Relaxed surfaces of Cu (Fm-3m)

Miller indices refer to the conventional cell with roughly a = 3.5 Å. A slab's termination, or an adsorbate's site, needn't be the most stable one. Unless it was free, the lattice is the bulk crystal's, which may come from another functional.

A (111) slab with OH added as an adsorbate (Cu16HO), relaxed in RPBE with the first 8 atoms held:
18
Lattice="5.1933 0 0 -2.5967 4.4976 0 0 0 20.5005" pbc="T T F"
Cu 0 0 5.856
Cu 2.597 0 5.856
Cu -1.298 2.249 5.856
Cu 1.298 2.249 5.856
Cu 0 1.499 7.953
Cu 2.597 1.499 7.953
Cu -1.298 3.748 7.953
Cu 1.298 3.748 7.953
Cu 1.298 0.735 10.03
Cu -0.013 3.005 10.03
Cu 2.609 3.005 10.03
Cu 3.895 0.749 10.108
Cu 1.298 2.249 12.02
Cu 2.636 0.023 12.173
Cu 5.153 0.023 12.173
Cu 3.895 2.202 12.173
O -1.298 3.748 13.555
H -1.297 3.749 14.526

A (111) slab with OH added as an adsorbate (Cu16HO), relaxed in RPBE with the first 8 atoms held:
18
Lattice="5.1933 0 0 -2.5967 4.4976 0 0 0 20.5005" pbc="T T F"
Cu 0 0 5.856
Cu 2.597 0 5.856
Cu -1.298 2.249 5.856
Cu 1.298 2.249 5.856
Cu 0 1.499 7.953
Cu 2.597 1.499 7.953
Cu -1.298 3.748 7.953
Cu 1.298 3.748 7.953
Cu 0 2.998 10.038
Cu 1.311 0.757 10.05
Cu 3.883 0.757 10.05
Cu 2.597 2.984 10.05
Cu -2.597 4.497 12.041
Cu 2.597 0.037 12.167
Cu 1.331 2.23 12.167
Cu 3.863 2.23 12.167
O 0.001 2.998 13.577
H 0 2.999 14.549
